Relaxed structures from a DFT study of a Si dangling bond (backed by three Si) near the interface of HfO2/SiO2 on Si(001)

They can include metastable forms and reference structures, such as a clean host or a free molecule. Learned potentials proposed many of the starting structures, and made any amorphous part.

A periodic cell (H7Hf66O260Si244, charge -1), relaxed in HSE06:
577
Lattice="10.8885 10.8885 0 -10.8885 10.8885 0 1.0762 -0.3654 37.9438" pbc="T T T"
O -8.033 13.613 0.15
O 2.863 13.601 0.148
O -2.558 8.103 0.204
O -2.568 18.999 0.208
Si -1.429 9.274 0.273
Si -1.644 14.525 0.287
Si -6.84 14.724 0.298
Si 4.026 14.732 0.291
Si -1.423 20.144 0.268
Si 1.603 1.724 0.422
Si 2.01 7.051 0.381
Si -6.778 9.388 0.428
Si 4.11 9.383 0.438
Si 1.581 12.626 0.435
Si 2.009 17.94 0.376
Si -3.681 6.973 0.5
Si -3.658 17.828 0.514
Si -1.711 3.567 0.624
Si 7.506 12.679 0.587
Si -3.297 12.766 0.56
Si 0.247 8.15 1.545
Si 0.242 19.022 1.549
Si -8.053 10.941 1.624
Si 2.824 10.941 1.621
Si -5.187 13.659 1.648
Si 3.035 5.455 1.714
Si -5.249 8.194 1.748
Si 5.645 8.174 1.742
Si -2.41 10.926 1.696
Si 8.482 10.894 1.717
Si 5.668 13.663 1.663
Si -2.524 16.18 1.718
Si 3.015 16.339 1.718
Si -2.577 5.383 1.803
Si 0.012 13.703 1.758
Si 0.106 2.758 1.855
Si -1.099 6.795 2.992
Si -9.361 9.528 2.99
Si 1.53 9.532 2.999
Si -3.843 9.581 3.03
Si 7.031 9.559 3.043
Si -6.604 12.275 2.965
Si 4.267 12.258 2.977
Si 1.521 15.018 3.022
Si -1.122 17.642 2.957
Si 1.565 4.156 3.063
Si -6.549 6.794 3.114
Si 4.345 6.796 3.125
Si -1.086 12.199 3.148
Si -3.946 15.01 3.122
Si -1.104 1.286 3.187
Si -3.966 4.104 3.155
Si 2.908 13.626 4.35
Si -2.481 19.029 4.344
Si -2.54 2.703 4.428
Si 0.214 5.485 4.431
Si -7.977 8.185 4.375
Si -2.486 8.167 4.358
Si 2.911 8.185 4.376
Si -5.255 10.915 4.37
Si 5.63 10.909 4.375
Si -7.956 13.622 4.368
Si -2.536 13.595 4.393
Si 0.21 16.367 4.412
Si -5.25 5.464 4.528
Si -10.632 10.828 4.487
Si 0.246 10.841 4.473
Si -5.239 16.342 4.517
Si -6.601 9.542 5.743
Si 4.284 9.538 5.75
Si -1.16 14.972 5.744
Si -1.157 4.088 5.761
Si 4.253 4.079 5.789
Si -3.832 6.833 5.789
Si 1.568 6.842 5.77
Si -1.151 9.498 5.778
Si 6.979 12.246 5.768
Si -9.283 12.256 5.774
Si -3.898 12.258 5.753
Si 1.601 12.253 5.768
Si 4.238 14.962 5.779
Si -3.835 17.716 5.785
Si 1.562 17.723 5.756
Si -1.157 20.37 5.772
Si 0.212 2.723 7.117
Si -2.499 5.445 7.149
Si 2.909 5.465 7.121
Si -5.229 8.189 7.121
Si 0.202 8.156 7.149
Si 5.662 8.185 7.12
Si -7.936 10.901 7.143
Si -2.528 10.886 7.092
Si 2.948 10.904 7.142
Si 8.363 10.875 7.094
Si -5.249 13.612 7.119
Si 0.209 13.614 7.108
Si 5.629 13.614 7.119
Si -2.496 16.33 7.141
Si 2.905 16.357 7.116
Si 0.205 19.039 7.145
Si -1.176 1.355 8.455
Si -3.895 4.077 8.477
Si 1.558 4.111 8.474
Si -6.597 6.806 8.469
Si -1.147 6.803 8.52
Si 4.293 6.805 8.472
Si -9.32 9.523 8.477
Si -3.862 9.546 8.481
Si 1.568 9.526 8.48
Si 7.024 9.542 8.484
Si -1.174 12.248 8.453
Si -6.573 12.264 8.504
Si 4.31 12.263 8.506
Si -3.89 14.967 8.477
Si 1.556 14.999 8.469
Si -1.148 17.689 8.516
Si 2.952 2.78 9.818
Si -5.245 5.443 9.841
Si 5.646 5.441 9.841
Si -7.939 8.177 9.839
Si 2.95 8.177 9.839
Si 0.165 10.866 9.808
Si 11.055 10.863 9.808
Si -2.542 13.592 9.834
Si 8.343 13.59 9.833
Si 2.949 13.67 9.817
Si 0.207 5.438 9.869
Si -2.525 8.175 9.859
Si 8.365 8.172 9.858
Si -5.196 10.909 9.851
Si 5.692 10.909 9.851
Si 0.208 16.326 9.866
Si 1.56 1.374 11.052
Si 1.558 12.264 11.053
Si -1.208 4.079 11.175
Si -3.905 6.814 11.198
Si 1.583 6.818 11.199
Si 6.985 6.813 11.199
Si -6.536 9.53 11.178
Si -1.185 9.536 11.244
Si 4.352 9.53 11.179
Si 9.704 9.534 11.244
Si -1.206 14.969 11.176
Si 1.583 17.706 11.198
Si 4.313 4.103 11.251
Si -3.864 12.244 11.268
Si 7.023 12.243 11.268
Si 4.312 14.991 11.251
Si 0.171 2.65 12.411
Si -7.924 10.97 12.382
Si 2.964 10.971 12.382
Si 0.171 13.54 12.412
Si -2.555 5.46 12.551
Si 2.963 5.514 12.587
Si -5.21 8.177 12.614
Si 0.217 8.171 12.558
Si 5.679 8.177 12.614
Si -5.215 13.616 12.638
Si 5.673 13.616 12.637
Si -2.553 16.349 12.552
Si 2.962 16.403 12.588
Si 0.217 19.059 12.558
Si -2.56 10.847 12.678
Si 8.329 10.846 12.677
Si 1.527 4.04 13.685
Si -9.224 9.602 13.725
Si 1.665 9.602 13.724
Si 1.527 14.929 13.687
Si -1.162 6.814 13.907
Si -6.614 12.201 13.908
Si -1.105 12.208 13.906
Si 4.274 12.201 13.908
Si 9.784 12.207 13.905
Si -1.162 17.702 13.908
Si -6.639 6.921 14.032
Si 4.25 6.921 14.032
Si -3.88 15.01 14.003
Si 7.008 15.01 14.002
Si -3.887 9.476 14.131
Si 7.002 9.476 14.131
Si 2.617 2.517 15.046
Si 0.039 5.176 15.041
Si 2.617 13.406 15.047
Si 0.04 16.065 15.043
Si 0.56 0.184 15.142
Si 0.56 11.073 15.142
Si -2.168 2.965 15.162
Si -7.61 8.779 15.199
Si 3.279 8.779 15.198
Si -5.793 10.401 15.209
Si 5.095 10.402 15.208
Si -2.168 13.854 15.164
Si -5.035 5.766 15.295
Si 5.854 5.767 15.296
Si -2.649 7.842 15.446
Si 8.24 7.843 15.447
O 1.56 1.395 15.583
O -1.054 4.081 15.644
O 1.56 12.283 15.584
O -1.053 14.97 15.646
O -3.827 6.763 15.753
O 7.061 6.763 15.753
H 0.821 5.799 16.131
H 0.821 16.688 16.134
O 3.04 3.328 16.39
O 3.04 14.216 16.391
O 0.319 10.254 16.546
O -2.722 13.089 16.498
O 8.166 13.088 16.497
O 0.32 21.143 16.547
H -5.515 10.827 16.61
H 5.373 10.827 16.61
O 5.127 5.399 16.707
O 2.5 8.667 16.672
O 5.126 16.288 16.707
O 2.5 19.554 16.672
O -1.977 8.097 16.935
O -1.977 18.986 16.936
Si 1.293 9.373 17.517
Si 1.293 20.261 17.517
Si 2.58 3.392 17.937
Si 2.58 14.28 17.938
O -4.421 14.431 17.9
O 6.467 14.43 17.899
O -0.849 5.931 17.987
Si -3.029 13.613 17.994
Si 7.859 13.612 17.993
O -0.849 16.82 17.988
O 1.064 3.997 18.069
Si 5.311 4.648 18.113
O 1.064 14.886 18.07
Si 5.311 15.535 18.113
Si -1.095 7.52 18.178
O 0.342 8.259 18.202
Si -1.095 18.409 18.179
O 0.342 19.148 18.204
O -1.671 3.493 18.474
O -1.671 14.382 18.475
O 3.82 4.215 18.612
Si -0.392 4.509 18.634
O -8.23 12.802 18.559
O 2.657 12.802 18.559
O 3.821 15.103 18.613
Si -0.392 15.398 18.635
O -8.922 10.273 18.682
O 1.965 10.272 18.682
O -3.417 12.397 18.96
O 7.472 12.396 18.959
O -4.951 5.569 19.289
O 5.937 5.57 19.29
Si -8.829 11.661 19.513
Si 2.059 11.661 19.513
O -1.863 7.768 19.616
O -1.864 18.656 19.617
O 0.556 1.274 19.887
O 0.555 12.162 19.887
O -4.228 10.091 19.976
O 6.661 10.09 19.975
O -0.184 4.74 20.208
Si 7.529 11.448 20.25
O -0.184 15.629 20.209
Si -3.36 11.449 20.251
O -1.768 11.155 20.455
O 9.121 11.155 20.453
Si -4.515 5.199 20.805
Si -4.514 16.087 20.806
O -7.963 11.499 20.86
O 2.924 11.498 20.861
Si -0.503 1.042 21.057
O -3.075 4.545 21.091
Si -0.503 11.931 21.058
O -3.074 15.434 21.091
Si -1.692 8 21.215
Si -1.692 18.888 21.216
Hf -4.896 8.812 21.298
Hf 5.992 8.811 21.298
O -5.62 15.067 21.442
O 5.268 15.066 21.442
O -4.521 6.673 21.5
O 6.368 6.673 21.501
O -0.533 8.957 21.616
O -3.825 12.114 21.637
O 7.064 12.113 21.636
O -0.534 19.845 21.617
O 3.243 5.782 21.675
O 3.242 16.67 21.674
Hf -1.18 4.478 21.824
Hf -1.18 15.367 21.825
O -0.858 2.427 21.897
O -6.742 8.249 21.876
O 4.148 8.249 21.879
O -0.859 13.316 21.898
O -3.039 8.569 22.031
O 7.849 8.57 22.032
O -1.578 6.587 22.06
O -1.579 17.475 22.061
O 2.845 3.171 22.178
Si 3.879 4.392 22.202
O 1.554 7.725 22.156
O 2.843 14.059 22.177
Si 3.878 15.28 22.201
O 1.554 18.613 22.156
O 0.151 0.293 22.337
O 0.151 11.182 22.338
Si 3.014 7.211 22.376
Si 3.014 18.1 22.375
O -5.476 10.274 22.58
O 5.413 10.274 22.579
Hf -7.758 11.945 22.775
Hf 3.13 11.946 22.775
Hf 0.695 9.254 23.134
Hf 0.695 20.142 23.134
O 0.383 4.821 23.15
O 0.382 15.71 23.152
Hf -3.314 6.652 23.322
O -8.297 9.98 23.282
O 2.591 9.98 23.282
Hf -3.314 17.54 23.324
Hf -4.314 11.755 23.528
Hf 6.574 11.755 23.526
O -6.004 12.841 23.576
O 4.885 12.842 23.574
O 1.58 1.838 23.722
O 1.58 12.727 23.723
O -4.423 5.03 23.827
O -4.422 15.917 23.83
O 3.834 4.624 23.855
O -2.039 4.884 23.945
O 3.834 15.512 23.854
O -2.039 15.772 23.947
Hf -0.456 1.562 23.954
O 3.347 7.235 24.047
O -5.011 7.628 24.043
O 5.877 7.627 24.046
Hf -0.456 12.45 23.955
O -2.487 12.891 24.005
O 8.402 12.891 24.003
O 3.347 18.123 24.046
Hf -6.448 9.216 24.131
Hf 4.44 9.215 24.131
Hf 1.838 3.848 24.181
Hf 1.837 14.737 24.183
Hf -0.469 6.051 24.732
O 0.569 7.847 24.664
O -0.252 10.631 24.738
O 10.637 10.631 24.737
Hf -0.47 16.938 24.735
O 0.569 18.735 24.664
O -2.166 7.456 24.782
O -2.166 18.343 24.784
O -4.672 10.174 24.898
O 6.218 10.174 24.896
Hf 5.04 5.937 24.996
Hf -3.394 14.515 25.022
Hf 7.494 14.516 25.017
Hf 5.039 16.827 24.994
O -7.18 11.236 25.071
O 3.709 11.236 25.07
O 0.113 3.081 25.263
O 0.112 13.969 25.264
O 1.371 5.503 25.456
O -4.318 12.585 25.528
O 6.57 12.585 25.526
O 1.371 16.391 25.458
Hf -6.356 13.092 25.712
Hf 4.532 13.093 25.71
O 2.71 3.023 25.894
O 2.71 13.911 25.895
O -5.309 14.913 25.933
O 5.58 14.914 25.931
Hf 2.153 7.334 26.015
O -7.183 8.791 26.029
O 3.706 8.792 26.029
Hf 2.153 18.222 26.016
O -4.194 6.287 26.331
O 6.695 6.285 26.335
O 3.75 6.043 26.511
O -2.283 9.785 26.523
O 8.607 9.782 26.523
O 3.751 16.932 26.51
O -1.105 6.014 26.607
O -1.105 16.901 26.611
Hf -2.59 7.598 26.785
Hf 8.3 7.595 26.788
Hf -0.364 10.445 26.797
Hf 10.526 10.444 26.795
Hf -4.066 10.662 26.761
Hf 6.824 10.661 26.758
O 1.456 0.788 26.86
O -2.906 3.772 26.911
O 1.279 9.137 26.876
Hf -7.871 10.486 26.919
Hf 3.017 10.486 26.918
O 1.456 11.677 26.859
O -2.907 14.659 26.915
O 1.279 20.025 26.876
O -0.961 1.472 27.048
O -0.961 12.361 27.05
Hf 0.935 2.725 27.168
Hf 0.934 13.614 27.171
O -6.197 11.8 27.349
O 4.69 11.802 27.348
O -4.385 8.842 27.566
O 6.502 8.842 27.565
Hf -4.379 4.935 27.902
Hf -4.378 15.822 27.907
O -0.916 7.949 28.021
O -0.916 18.836 28.025
O 1.942 6.918 28.069
O 1.943 17.807 28.069
O -0.505 3.931 28.203
O -3.63 12.047 28.185
O 7.258 12.046 28.182
O -0.506 14.819 28.208
O 2.241 3.8 28.322
O 2.239 14.689 28.323
Hf -2.017 13.401 28.392
Hf 8.87 13.403 28.385
Hf 3.378 5.484 28.499
O -2.866 6.193 28.547
O -5.978 14.585 28.474
O 4.909 14.587 28.47
Hf 3.378 16.371 28.499
O -2.866 17.08 28.552
Hf -0.934 5.874 28.752
O -5.671 6.415 28.849
O 5.215 6.415 28.849
Hf -0.934 16.76 28.758
O -8.117 9.735 28.88
O 2.771 9.735 28.879
O -0.268 10.342 28.873
O 10.621 10.343 28.871
Hf 0.83 8.525 28.982
Hf 0.83 19.413 28.982
Hf -5.291 12.787 29.215
Hf 5.593 12.786 29.209
O 0.92 1.884 29.36
Hf -5.12 8.352 29.399
Hf 5.765 8.354 29.397
O 0.919 12.772 29.359
O -3.587 14.372 29.419
O 7.298 14.373 29.412
O -5.482 10.506 29.655
O 5.404 10.508 29.654
O -7.161 12.414 29.898
O 3.726 12.416 29.896
O 0.177 6.948 30.109
O 0.178 17.836 30.111
Hf 2.354 2.987 30.209
Hf 2.35 13.876 30.211
O -1.618 12.77 30.271
O 9.266 12.772 30.268
O 2.893 5.118 30.378
O -3.511 8.233 30.383
O 7.375 8.236 30.379
O 2.893 16.007 30.378
Hf -7.278 10.386 30.531
Hf 3.608 10.388 30.532
Hf 0.002 11.386 30.592
Hf 10.892 11.386 30.587
O -1.344 4.659 30.763
O -1.34 15.542 30.778
O -6.472 8.503 30.899
O 4.413 8.504 30.898
O 0.9 9.369 30.886
O 0.897 20.259 30.886
O -5.036 13.398 31.249
O 5.855 13.395 31.245
Hf -2.954 14.145 31.42
Hf 7.928 14.143 31.406
O 1.941 0.86 31.604
O 1.942 11.748 31.602
O 1.065 3.697 31.67
O 1.067 14.586 31.676
Si -3.17 8.417 31.95
Si 7.715 8.419 31.946
Si -0.303 4.506 31.978
Si -0.304 15.387 32.001
O 3.512 3.4 32.064
O -3.815 4.932 32.095
O 3.515 14.29 32.061
O -3.819 15.822 32.098
O -1.712 7.848 32.193
Hf 0.276 7.876 32.151
O -1.715 18.743 32.19
Hf 0.274 18.763 32.152
O 2.404 7.225 32.259
O -3.414 9.958 32.338
O 7.472 9.963 32.33
O -1.008 10.993 32.281
O 9.881 11 32.279
O 2.406 18.114 32.258
Hf 2.523 5.2 32.469
Si -6.06 13.495 32.52
Si 4.829 13.495 32.516
Hf 2.519 16.088 32.469
O 0.36 5.824 32.617
O -3.072 12.597 32.623
O 7.818 12.606 32.631
O 0.363 16.714 32.619
O -7.682 9.851 32.697
O 3.206 9.851 32.697
O -4.374 7.597 32.763
O 6.508 7.602 32.758
Si -2.473 11.146 32.944
Si 8.415 11.149 32.935
O -6.644 12.013 32.868
O 4.247 12.012 32.862
O 4.733 5.968 32.952
Hf -6.828 7.966 32.969
Hf 4.059 7.968 32.969
Si -8.152 11.372 32.996
Si 2.736 11.373 32.996
O 4.737 16.854 32.953
O -1.108 3.602 33.091
Si -4.504 5.95 33.106
Si 6.382 5.953 33.109
O -1.102 14.491 33.115
O 0.29 8.72 33.938
O -5.462 14.196 33.86
O 5.429 14.194 33.856
O 0.288 19.614 33.936
O 1.916 0.789 34.313
O 1.919 11.676 34.312
O 2.446 5.224 34.424
O 2.449 16.118 34.422
O -3.698 5.847 34.517
O -3.707 16.751 34.52
O -2.622 10.969 34.562
O 8.267 10.969 34.555
Si -0.898 3.442 34.753
O 3.418 7.636 34.818
Si -0.897 14.334 34.8
O 3.42 18.529 34.817
O 0.624 2.884 35.095
O 0.631 13.767 35.094
O -2.128 13.411 35.233
O 3.485 2.525 35.334
O -1.258 4.912 35.302
O -1.629 7.462 35.25
O 3.484 13.417 35.331
O 8.796 13.398 35.264
O -1.262 15.821 35.293
O -1.633 18.363 35.251
Si 2.447 6.473 35.448
Si -0.138 8.142 35.375
Si -5.776 13.67 35.391
Si 5.105 13.675 35.387
Si 2.447 17.365 35.446
Si -0.141 19.034 35.373
Si 1.957 1.949 35.458
Si -2.405 6.063 35.49
O -4.695 12.446 35.519
O 6.203 12.459 35.519
Si 1.954 12.831 35.467
Si -2.41 16.961 35.496
Si -3.075 12.139 35.586
Si 7.814 12.138 35.573
O 0.938 6.991 35.721
O 0.943 17.89 35.722
O -0.087 9.215 36.616
O -5.454 14.672 36.633
O 5.433 14.677 36.63
O -0.086 20.108 36.617
O 1.872 1.249 36.913
O 2.867 5.91 36.909
O 1.907 12.094 36.901
O 2.877 16.803 36.904
O -3.03 6.001 36.984
O -3.041 16.909 36.983
O -2.737 11.705 37.084
O 8.151 11.687 37.073
H -0.167 3.619 37.231
H -5.059 9.592 37.157
H 5.831 9.592 37.169
O -6.788 7.894 37.902
O 4.1 7.891 37.9
